Relaxed point defects in Zr3Cu3GeSi2 (Fmmm)

Each is one defect in a periodic cell, named by the atoms that it adds and removes. Nearby atoms may have rearranged, and its site needn't be the most stable one. Unless it was free, the lattice is the bulk crystal's, which may come from another functional.

One Zr vacancy (Cu18Ge6Si12Zr17), relaxed in r2SCAN:
53
Lattice="-7.9881 0 6.6951 0 7.9906 -6.6951 -15.9763 15.9812 -13.3901" pbc="T T T"
Zr -15.976 21.284 -15.678
Si -15.976 18.643 -14.985
Si -18.641 21.309 -15.009
Cu -11.956 17.325 -13.376
Cu -17.315 17.378 -13.373
Cu -14.637 17.378 -13.373
Cu -17.295 20 -13.386
Si -15.976 18.599 -11.792
Ge -13.445 15.981 -11.724
Zr -13.301 13.286 -11.104
Zr -7.988 13.297 -11.093
Zr -18.651 18.676 -11.104
Zr -10.652 13.297 -8.983
Zr -21.301 18.665 -8.983
Zr -18.647 15.981 -8.939
Zr -13.305 15.981 -8.939
Ge -15.976 15.981 -8.42
Si -10.653 10.654 -8.314
Si -5.323 10.654 -8.314
Si -13.311 13.318 -8.314
Ge -21.312 15.981 -8.328
Cu -9.335 9.347 -6.694
Cu -6.641 9.347 -6.694
Cu -4.021 9.334 -6.681
Cu -14.657 12.009 -6.691
Cu -11.982 11.986 -6.696
Cu -9.307 11.962 -6.691
Cu -19.944 14.637 -6.681
Cu -17.323 14.625 -6.694
Cu -14.629 14.625 -6.694
Si -10.65 10.65 -5.077
Si -18.638 13.322 -5.077
Si -13.314 13.322 -5.077
Ge -7.988 7.991 -5.046
Ge -2.531 7.991 -5.029
Zr -2.675 5.296 -4.409
Zr -10.668 7.991 -4.436
Zr -5.308 7.991 -4.436
Zr -13.301 10.685 -4.409
Zr -5.325 5.307 -2.288
Zr -7.988 7.991 -2.276
Zr -15.976 10.678 -2.287
Zr -10.652 10.674 -2.288
Si -7.988 5.329 -1.594
Ge -10.64 7.991 -1.633
Cu -6.669 3.972 0.004
Cu -3.994 3.995 -0.001
Cu -12.009 6.647 0.014
Cu -9.327 6.594 0.017
Cu -6.649 6.594 0.017
Si -5.326 2.659 1.618
Si -7.988 5.373 1.598
Zr -7.988 2.684 2.298

One Cu vacancy (Cu17Ge6Si12Zr18), relaxed in r2SCAN:
53
Lattice="-7.9881 0 6.6951 0 7.9906 -6.6951 -15.9763 15.9812 -13.3901" pbc="T T T"
Zr -15.98 21.287 -15.688
Si -15.967 18.639 -14.97
Si -18.64 21.306 -15.009
Cu -11.914 17.302 -13.39
Cu -17.329 17.389 -13.39
Cu -17.315 19.987 -13.39
Ge -13.328 15.997 -11.776
Si -15.967 18.639 -11.81
Zr -15.963 15.993 -11.16
Zr -13.308 13.299 -11.089
Zr -7.992 13.297 -11.092
Zr -18.639 18.668 -11.091
Zr -10.65 13.298 -8.984
Zr -18.643 15.976 -8.955
Zr -13.309 15.976 -8.953
Zr -21.311 18.652 -8.972
Ge -15.974 15.983 -8.363
Si -10.653 10.656 -8.301
Si -5.328 10.652 -8.318
Si -13.313 13.31 -8.299
Ge -21.317 15.997 -8.309
Cu -9.315 9.359 -6.695
Cu -6.639 9.352 -6.695
Cu -4.027 9.352 -6.695
Cu -14.684 12.02 -6.695
Cu -11.991 11.975 -6.695
Cu -9.322 11.988 -6.695
Cu -19.946 14.61 -6.695
Cu -17.323 14.617 -6.695
Cu -14.622 14.636 -6.695
Si -10.653 10.656 -5.089
Si -18.64 13.316 -5.076
Si -13.313 13.31 -5.091
Ge -7.986 7.992 -5.027
Ge -2.659 7.99 -5.049
Zr -2.662 5.307 -4.406
Zr -10.655 7.986 -4.435
Zr -5.321 7.985 -4.438
Zr -13.323 10.662 -4.418
Zr -5.32 5.309 -2.301
Zr -15.979 10.676 -2.294
Zr -10.651 10.678 -2.299
Zr -7.975 8.003 -2.23
Si -7.988 5.326 -1.607
Ge -10.647 7.99 -1.646
Cu -6.66 3.974 0
Cu -3.996 3.993 0
Cu -11.996 6.621 0
Cu -9.292 6.63 0
Cu -6.629 6.57 0
Si -5.328 2.662 1.623
Si -7.988 5.326 1.607
Zr -7.991 2.685 2.294

One Ge vacancy (Cu18Ge5Si12Zr18), relaxed in r2SCAN:
53
Lattice="-7.9881 0 6.6951 0 7.9906 -6.6951 -15.9763 15.9812 -13.3901" pbc="T T T"
Zr -15.976 21.332 -15.698
Si -15.976 18.666 -15.01
Si -18.623 21.318 -14.996
Cu -17.295 17.349 -13.401
Cu -14.658 17.349 -13.401
Cu -11.958 17.349 -13.386
Cu -17.309 19.981 -13.386
Si -15.976 18.643 -11.79
Ge -13.316 15.981 -11.743
Zr -15.976 15.981 -11.155
Zr -13.316 13.3 -11.088
Zr -7.988 13.294 -11.102
Zr -18.637 18.662 -11.088
Zr -10.658 13.292 -8.981
Zr -18.563 15.981 -8.953
Zr -13.39 15.981 -8.953
Zr -21.294 18.671 -8.981
Ge -21.271 15.981 -8.36
Si -10.635 10.645 -8.301
Si -5.342 10.645 -8.301
Si -13.33 13.327 -8.301
Cu -9.311 9.334 -6.716
Cu -6.665 9.334 -6.716
Cu -4.018 9.358 -6.691
Cu -14.643 11.991 -6.691
Cu -11.982 11.986 -6.694
Cu -9.321 11.981 -6.691
Cu -19.946 14.613 -6.691
Cu -17.299 14.638 -6.716
Cu -14.654 14.638 -6.716
Ge -7.988 7.991 -5.077
Si -10.654 10.66 -5.069
Si -18.642 13.312 -5.069
Si -13.311 13.312 -5.069
Ge -2.66 7.991 -5.048
Zr -2.66 5.31 -4.393
Zr -10.653 7.991 -4.45
Zr -5.323 7.991 -4.45
Zr -13.316 10.672 -4.393
Zr -5.318 5.301 -2.286
Zr -7.988 7.991 -2.265
Zr -15.976 10.63 -2.308
Zr -10.658 10.68 -2.286
Ge -10.682 7.991 -1.665
Si -7.988 5.306 -1.62
Cu -6.655 3.991 0.004
Cu -3.994 3.995 0.001
Cu -12.006 6.623 0.004
Cu -9.306 6.623 -0.011
Cu -6.67 6.623 -0.011
Si -5.323 2.669 1.626
Si -7.988 5.329 1.6
Zr -7.988 2.687 2.288

One Si vacancy (Cu18Ge6Si11Zr18), relaxed in r2SCAN:
53
Lattice="-7.9881 0 6.6951 0 7.9906 -6.6951 -15.9763 15.9812 -13.3901" pbc="T T T"
Zr -15.976 21.291 -15.693
Si -15.976 18.631 -15.009
Si -18.653 21.306 -15.008
Cu -17.294 17.344 -13.385
Cu -14.659 17.344 -13.385
Cu -11.964 17.346 -13.388
Cu -17.314 19.97 -13.4
Si -15.976 18.649 -11.784
Ge -13.308 15.986 -11.719
Zr -13.311 13.298 -11.101
Zr -15.976 15.982 -11.143
Zr -18.637 18.666 -11.087
Zr -10.628 13.294 -9.005
Zr -21.294 18.656 -8.979
Zr -18.646 15.988 -8.941
Ge -15.976 16.003 -8.357
Si -10.639 10.67 -8.3
Si -5.338 10.67 -8.3
Si -13.3 13.316 -8.313
Ge -21.316 15.963 -8.341
Cu -9.338 9.364 -6.69
Cu -6.638 9.364 -6.69
Cu -4.012 9.356 -6.693
Cu -14.639 11.98 -6.705
Cu -11.978 11.983 -6.69
Cu -9.307 11.998 -6.699
Cu -19.96 14.617 -6.69
Cu -17.333 14.624 -6.706
Cu -14.62 14.624 -6.706
Ge -7.988 7.99 -5.05
Si -10.656 10.651 -5.063
Si -18.638 13.316 -5.093
Si -13.315 13.316 -5.093
Ge -2.668 7.995 -5.024
Zr -15.976 13.299 -4.456
Zr -2.665 5.308 -4.406
Zr -10.649 7.988 -4.432
Zr -5.328 7.988 -4.432
Zr -13.316 10.676 -4.392
Zr -5.349 5.303 -2.31
Zr -7.988 7.959 -2.264
Zr -15.976 10.717 -2.305
Zr -10.658 10.665 -2.284
Zr -13.306 7.998 -2.246
Ge -10.637 7.973 -1.646
Cu -6.669 4.008 -0.004
Cu -3.998 3.993 0.005
Cu -11.993 6.626 0.005
Cu -9.281 6.602 -0.017
Cu -6.695 6.602 -0.017
Si -5.32 2.66 1.632
Si -7.988 5.324 1.582
Zr -7.988 2.681 2.289
